Relaxed structures from a DFT study of a free-standing (110) film of 6 cation layers cut from tetragonal (P42/nmc) ZrO2; indexed on a 3.6 × 3.6 × 5.2 Å cell, with 4 H2O taken up on each face per 26 Å² cell

They can include metastable forms, forms that only their symmetry keeps from distorting, and reference structures, such as a clean host or a free molecule. Many lattices were held, and may come from another functional. Learned potentials proposed many of the starting structures, and made any amorphous part.

A film (16 H, 32 O and 12 Zr atoms), relaxed in r2SCAN+rVV10:
60
Lattice="5.0837 0 0 0 5.2038 0 0 0 34.7" pbc="T T F"
H 2.985 0.924 7.019
H 4.569 0.97 6.998
O 3.796 0.492 7.349
O 1.262 1.677 7.313
H 1.326 2.635 7.401
H 1.183 1.37 8.26
H 3.646 1.367 8.927
H 4.022 4.311 8.872
H 2.326 2.799 9.731
H 0.226 0.167 9.757
O 0.926 0.871 9.839
O 3.462 1.685 9.836
O 4.15 4.298 9.832
O 1.606 3.473 9.865
Zr 0.016 2.591 10.988
Zr 2.52 5.184 11.009
O 3.888 1.058 12.242
O 3.715 3.658 12.209
O 1.354 1.542 12.25
O 1.169 4.145 12.266
Zr 5.074 0.015 13.546
Zr 2.543 2.61 13.536
O 1.25 1.049 14.818
O 3.794 1.565 14.811
O 1.286 3.648 14.821
O 3.818 4.163 14.799
Zr 0.002 2.602 16.079
Zr 2.533 5.201 16.077
O 3.807 1.035 17.347
O 3.805 3.639 17.343
O 1.263 1.56 17.357
O 1.265 4.164 17.353
Zr 2.542 2.598 18.622
Zr 5.074 5.202 18.624
O 1.274 1.035 19.902
O 3.826 1.551 19.879
O 1.249 3.633 19.888
O 3.79 4.149 19.884
Zr 5.082 2.588 21.166
Zr 2.528 5.183 21.154
O 3.705 1.051 22.435
O 1.168 1.537 22.492
O 3.891 3.654 22.451
O 1.341 4.138 22.457
Zr 5.056 0.01 23.691
Zr 2.553 2.603 23.713
O 4.142 1.721 24.837
O 1.602 0.896 24.869
O 0.914 3.508 24.861
O 3.462 4.322 24.863
H 2.762 5.026 24.946
H 4.863 2.395 24.969
H 1.472 0.884 25.828
H 1.095 3.824 25.772
H 3.715 3.818 26.442
H 3.856 2.548 27.293
O 3.791 3.506 27.388
O 1.24 4.687 27.35
H 2.013 4.21 27.702
H 0.43 4.256 27.68

A film (16 H, 32 O and 12 Zr atoms), relaxed in r2SCAN+rVV10:
60
Lattice="5.0837 0 0 0 5.2038 0 0 0 35.2" pbc="T T F"
H 4.201 1.48 7.024
H 4.923 0.275 7.672
O 4.067 0.765 7.653
H 2.328 5.05 7.697
O 1.428 4.731 7.881
H 1.501 4.192 8.709
H 1.099 0.932 9.384
H 3.705 1.461 9.377
H 2.346 2.816 10.179
O 0.938 0.905 10.337
O 3.477 1.701 10.294
O 1.635 3.504 10.3
H 4.876 4.994 10.251
O 4.174 4.305 10.363
Zr 0.005 2.631 11.466
Zr 2.568 5.182 11.492
O 3.906 1.072 12.708
O 1.361 1.542 12.709
O 3.713 3.661 12.745
O 1.17 4.148 12.722
Zr 5.067 0.004 14.02
Zr 2.519 2.597 14.023
O 1.24 1.045 15.292
O 3.783 1.56 15.288
O 1.272 3.647 15.294
O 3.819 4.165 15.303
Zr 2.525 0 16.559
Zr 5.065 2.605 16.559
O 3.797 1.04 17.826
O 1.252 1.566 17.836
O 3.795 3.642 17.835
O 1.252 4.169 17.831
Zr 5.063 0.002 19.105
Zr 2.527 2.602 19.105
O 1.263 1.043 20.382
O 3.814 1.558 20.36
O 1.236 3.642 20.368
O 3.778 4.158 20.37
Zr 5.069 2.597 21.646
Zr 2.516 5.192 21.637
O 3.694 1.06 22.917
O 3.881 3.663 22.934
O 1.33 4.147 22.939
O 1.156 1.546 22.973
Zr 5.045 0.019 24.173
Zr 2.542 2.611 24.195
O 1.592 0.904 25.349
O 4.131 1.728 25.32
O 0.903 3.516 25.341
O 3.451 4.33 25.344
H 2.751 5.034 25.426
H 4.852 2.402 25.45
H 1.463 0.891 26.309
H 1.086 3.832 26.252
H 3.706 3.823 26.918
H 3.848 2.554 27.77
O 1.235 4.694 27.826
O 3.784 3.512 27.864
H 2.008 4.217 28.176
H 0.424 4.263 28.157

A film (16 H, 32 O and 12 Zr atoms), relaxed in r2SCAN+rVV10:
60
Lattice="5.0837 0 0 0 5.2038 0 0 0 34.8" pbc="T T F"
H 4.667 3.524 7.002
H 3.084 3.571 6.98
O 3.856 3.093 7.332
O 1.306 4.278 7.295
H 1.242 0.032 7.387
H 1.383 3.968 8.241
H 3.624 1.7 8.851
H 4.001 3.961 8.908
H 0.234 0.19 9.71
H 2.335 2.761 9.735
O 0.955 0.864 9.841
O 3.495 1.688 9.811
O 1.635 3.465 9.817
O 4.183 4.279 9.818
Zr 0.04 2.574 10.989
Zr 2.544 5.185 10.965
O 3.929 1.047 12.185
O 1.392 1.534 12.245
O 3.755 3.651 12.222
O 1.204 4.136 12.227
Zr 2.568 2.608 13.525
Zr 0.015 5.202 13.515
O 1.269 1.038 14.803
O 3.822 1.553 14.776
O 1.306 3.642 14.793
O 3.848 4.158 14.793
Zr 0.022 2.592 16.057
Zr 2.555 5.196 16.056
O 3.833 1.03 17.319
O 1.287 1.556 17.339
O 3.831 3.631 17.329
O 1.288 4.159 17.33
Zr 2.564 2.596 18.603
Zr 0.011 5.196 18.602
O 1.296 1.031 19.882
O 3.847 1.547 19.856
O 1.271 3.632 19.868
O 3.81 4.15 19.863
Zr 0.024 2.58 21.14
Zr 2.55 5.183 21.138
O 3.728 1.052 22.419
O 3.917 3.647 22.422
O 1.366 4.136 22.445
O 1.191 1.537 22.469
Zr 2.572 2.612 23.693
Zr 5.064 5.196 23.671
O 4.17 1.717 24.829
O 0.926 3.487 24.825
O 3.484 4.316 24.818
O 1.622 0.888 24.875
H 4.875 2.43 24.869
H 2.784 5 24.985
H 1.366 1.09 25.787
H 1.025 3.669 25.781
H 4.518 1.406 26.502
O 5.024 1.266 27.341
H 0.224 2.151 27.62
O 1.02 3.979 27.559
H 0.616 4.878 27.593
H 1.938 4.102 27.82
